Relaxed structures: P63/mmc MoTe2(0001) on R-3m BaGeF6(11-20)

8 cells of MoTe2(0001) on 3 of BaGeF6(11-20), with [11-20] along [0001]; the film is strained by +2.5% and −0.5% in the plane and −0.7% along its normal. The learned potential PET-MAD placed the film on the substrate, for up to three pairs of terminations. DFT then relaxed up to 6 Å on each side of the interface, with the rest of the substrate held and the rest of the film rigid, and the same atoms of each slab alone.

The interface (15 Ba, 90 F, 15 Ge, 32 Mo and 64 Te atoms), relaxed in r2SCAN+rVV10:
216
Lattice="3.4507 6.157 0 -10.9857 6.157 0 0 0 60.48" pbc="T T F"
F -4.206 2.369 7.888
F 0.606 2.369 7.888
F -1.97 3.779 7.886
F -5.568 8.526 7.888
F -8.143 9.936 7.886
F -3.331 9.936 7.886
F -2.259 1.449 9.099
Ge -3.086 3.074 9.072
F -3.91 4.699 9.102
F 0.902 4.699 9.102
F -8.432 7.606 9.099
F -3.62 7.606 9.099
Ge -9.259 9.231 9.072
Ge -4.447 9.231 9.072
F -5.272 10.856 9.102
Ba -6.171 6.154 9.239
Ba -1.359 6.154 9.239
Ba -7.533 12.311 9.239
F -4.194 2.46 10.384
F 0.618 2.46 10.384
F -1.975 3.693 10.381
F -5.555 8.617 10.384
F -8.149 9.85 10.381
F -3.336 9.85 10.381
F -9.729 5.569 11.588
F -4.917 5.569 11.588
F -0.105 5.569 11.588
F -7.429 6.743 11.587
F -2.617 6.743 11.587
F 2.195 6.743 11.587
Ba -0.681 3.077 12.778
F -7.849 4.512 12.835
F -3.037 4.512 12.835
F 1.775 4.512 12.835
Ge -8.579 6.155 12.848
Ge -3.767 6.155 12.848
Ge 1.046 6.155 12.848
F -9.308 7.798 12.833
F -4.496 7.798 12.833
F 0.316 7.798 12.833
Ba -6.855 9.234 12.778
Ba -2.043 9.234 12.778
F -9.739 5.57 14.089
F -4.926 5.57 14.089
F -0.114 5.57 14.089
F -7.421 6.744 14.089
F -2.608 6.744 14.089
F 2.204 6.744 14.089
F -4.246 2.491 15.217
F 0.566 2.491 15.217
F -1.928 3.666 15.217
F -5.607 8.648 15.217
F -8.101 9.823 15.217
F -3.289 9.823 15.217
Ba 0 0 16.471
F -2.351 1.429 16.471
Ge -3.087 3.078 16.471
Ge 1.725 3.078 16.471
F -3.822 4.727 16.471
F 0.99 4.728 16.471
Ba -6.174 6.157 16.471
Ba -1.361 6.157 16.471
F -8.525 7.586 16.471
F -3.713 7.587 16.471
Ge -4.448 9.235 16.471
F -5.184 10.884 16.471
F -4.246 2.491 17.725
F 0.566 2.491 17.725
F -1.928 3.666 17.725
F -5.607 8.648 17.725
F -8.101 9.823 17.725
F -3.289 9.823 17.725
F -9.739 5.57 18.852
F -4.926 5.57 18.852
F -0.114 5.57 18.852
F -7.421 6.744 18.852
F -2.608 6.744 18.852
F 2.204 6.744 18.852
Ba -0.685 3.069 20.134
F -7.844 4.502 20.075
F -3.033 4.501 20.081
F 1.776 4.499 20.069
Ge -8.571 6.144 20.094
Ge -3.76 6.144 20.095
Ge 1.052 6.141 20.094
F -9.31 7.782 20.132
F -4.496 7.785 20.131
F 0.316 7.781 20.125
Ba -6.851 9.226 20.132
Ba -2.04 9.225 20.141
F -7.4 6.715 21.343
F -2.59 6.71 21.346
F 2.22 6.71 21.346
F -9.706 5.549 21.366
F -0.087 5.545 21.362
F -4.897 5.551 21.365
F -8.207 9.857 22.436
F -4.243 2.452 22.545
F 0.552 2.482 22.529
F -2.022 3.692 22.517
F -3.368 9.866 22.482
F -5.604 8.664 22.563
Ba -1.37 6.124 23.704
Ba -10.969 6.155 23.689
Ba -6.16 6.168 23.703
F -8.456 7.598 23.728
F -2.264 1.43 23.763
Ge -3.104 3.045 23.83
F 0.923 4.711 23.84
F -3.631 7.597 23.751
Ge -9.258 9.235 23.78
Ge -4.422 9.24 23.823
F -3.929 4.671 23.865
F -5.222 10.88 23.88
F -8.046 9.902 24.892
F 0.652 2.399 25.021
F -6.664 3.736 24.953
F -1.965 3.723 25.014
F -0.739 8.457 25.03
F -5.494 8.543 25.058
Te -4.235 3.875 27.959
Te -0.599 3.862 27.973
Te -9.722 6.925 27.991
Te -6.134 6.927 27.988
Te -2.507 6.938 27.958
Te 1.12 6.937 27.962
Te -7.995 10.014 28.012
Te -4.412 10.022 27.994
Mo -2.41 2.849 29.734
Mo -4.295 5.918 29.749
Mo -0.68 5.924 29.742
Mo -2.569 9.002 29.74
Mo 1.196 2.834 29.769
Mo -7.912 5.91 29.78
Mo 2.921 5.921 29.774
Mo -6.18 8.987 29.775
Te -4.228 3.859 31.523
Te -0.63 3.869 31.528
Te -6.108 6.925 31.548
Te -2.501 6.942 31.52
Te 1.095 6.953 31.529
Te -4.382 10.003 31.548
Te -9.729 6.937 31.557
Te -8.002 10.015 31.553
Te -2.433 2.856 35.033
Te 1.176 2.856 35.033
Te -7.926 5.935 35.033
Te -4.316 5.935 35.033
Te -0.707 5.935 35.033
Te 2.902 5.935 35.033
Te -6.2 9.013 35.033
Te -2.591 9.013 35.033
Mo -4.255 3.877 36.818
Mo -0.646 3.877 36.818
Mo -9.748 6.956 36.818
Mo -6.138 6.956 36.818
Mo -2.529 6.956 36.818
Mo 1.08 6.956 36.818
Mo -8.022 10.034 36.818
Mo -4.413 10.034 36.818
Te -2.433 2.856 38.602
Te 1.176 2.856 38.602
Te -7.926 5.934 38.602
Te -4.317 5.934 38.602
Te -0.708 5.934 38.602
Te 2.902 5.934 38.602
Te -6.2 9.013 38.602
Te -2.591 9.013 38.602
Te -4.256 3.87 42.101
Te -0.647 3.87 42.101
Te -9.749 6.948 42.101
Te -6.14 6.948 42.101
Te -2.53 6.948 42.101
Te 1.079 6.948 42.101
Te -8.023 10.027 42.101
Te -4.414 10.027 42.101
Mo -2.434 2.849 43.885
Mo 1.175 2.849 43.885
Mo -7.927 5.927 43.885
Mo -4.318 5.927 43.885
Mo -0.708 5.927 43.885
Mo 2.901 5.927 43.885
Mo -6.201 9.006 43.885
Mo -2.592 9.006 43.885
Te -4.256 3.87 45.669
Te -0.647 3.87 45.669
Te -9.749 6.948 45.669
Te -6.14 6.948 45.669
Te -2.531 6.948 45.669
Te 1.078 6.948 45.669
Te -8.024 10.027 45.669
Te -4.415 10.027 45.669
Te -2.466 2.863 49.056
Te 1.143 2.863 49.056
Te -7.959 5.941 49.056
Te -4.349 5.941 49.056
Te -0.74 5.941 49.056
Te 2.869 5.941 49.056
Te -6.233 9.02 49.056
Te -2.624 9.02 49.056
Mo -4.286 3.887 50.836
Mo -0.677 3.887 50.836
Mo -9.778 6.965 50.836
Mo -6.169 6.965 50.836
Mo -2.56 6.965 50.836
Mo 1.049 6.965 50.836
Mo -8.053 10.044 50.836
Mo -4.444 10.044 50.836
Te -2.462 2.865 52.615
Te 1.147 2.865 52.615
Te -7.955 5.943 52.615
Te -4.346 5.943 52.615
Te -0.737 5.943 52.615
Te 2.872 5.943 52.615
Te -6.23 9.022 52.615
Te -2.621 9.022 52.615

The strained slab of P63/mmc MoTe2(0001) alone (32 Mo and 64 Te atoms), relaxed in r2SCAN+rVV10:
96
Lattice="3.4507 6.157 0 -10.9857 6.157 0 0 0 38.4" pbc="T T F"
Te -4.231 3.864 6.894
Te -0.621 3.862 6.894
Te -9.723 6.941 6.893
Te -6.114 6.942 6.894
Te -2.504 6.942 6.894
Te 1.104 6.942 6.893
Te -7.998 10.019 6.894
Te -4.388 10.019 6.894
Mo -2.41 2.842 8.673
Mo 1.199 2.842 8.673
Mo -7.902 5.921 8.673
Mo -4.293 5.921 8.673
Mo -0.684 5.921 8.673
Mo 2.924 5.921 8.673
Mo -6.177 8.999 8.673
Mo -2.568 8.999 8.673
Te -4.23 3.864 10.455
Te -0.621 3.862 10.455
Te -9.723 6.941 10.455
Te -6.113 6.942 10.455
Te -2.505 6.942 10.456
Te 1.103 6.941 10.454
Te -7.998 10.019 10.455
Te -4.389 10.02 10.455
Te -2.446 2.861 13.925
Te 1.163 2.861 13.925
Te -7.939 5.94 13.925
Te -4.33 5.94 13.925
Te -0.721 5.94 13.925
Te 2.888 5.94 13.925
Te -6.213 9.018 13.925
Te -2.604 9.018 13.925
Mo -4.268 3.882 15.709
Mo -0.659 3.882 15.709
Mo -9.761 6.961 15.709
Mo -6.152 6.961 15.709
Mo -2.543 6.961 15.709
Mo 1.066 6.961 15.709
Mo -8.036 10.039 15.709
Mo -4.427 10.039 15.709
Te -2.446 2.861 17.494
Te 1.163 2.861 17.494
Te -7.939 5.94 17.494
Te -4.33 5.94 17.494
Te -0.721 5.94 17.494
Te 2.888 5.94 17.494
Te -6.214 9.018 17.494
Te -2.605 9.018 17.494
Te -4.269 3.875 20.992
Te -0.66 3.875 20.992
Te -9.762 6.954 20.992
Te -6.153 6.954 20.992
Te -2.544 6.954 20.992
Te 1.065 6.954 20.992
Te -8.037 10.032 20.992
Te -4.428 10.032 20.992
Mo -2.447 2.854 22.777
Mo 1.162 2.854 22.777
Mo -7.94 5.932 22.777
Mo -4.331 5.932 22.777
Mo -0.722 5.932 22.777
Mo 2.887 5.932 22.777
Mo -6.215 9.011 22.777
Mo -2.606 9.011 22.777
Te -4.27 3.875 24.561
Te -0.66 3.875 24.561
Te -9.762 6.953 24.561
Te -6.153 6.953 24.561
Te -2.544 6.953 24.561
Te 1.065 6.953 24.561
Te -8.037 10.032 24.561
Te -4.428 10.032 24.561
Te -2.479 2.868 27.948
Te 1.13 2.868 27.948
Te -7.972 5.946 27.948
Te -4.363 5.947 27.948
Te -0.754 5.947 27.948
Te 2.855 5.947 27.948
Te -6.247 9.025 27.948
Te -2.638 9.025 27.948
Mo -4.299 3.892 29.728
Mo -0.69 3.892 29.728
Mo -9.792 6.97 29.728
Mo -6.183 6.971 29.728
Mo -2.574 6.97 29.728
Mo 1.035 6.97 29.728
Mo -8.066 10.049 29.728
Mo -4.457 10.049 29.728
Te -2.476 2.87 31.507
Te 1.133 2.87 31.507
Te -7.969 5.949 31.507
Te -4.359 5.949 31.507
Te -0.75 5.949 31.507
Te 2.859 5.949 31.507
Te -6.243 9.027 31.507
Te -2.634 9.027 31.507
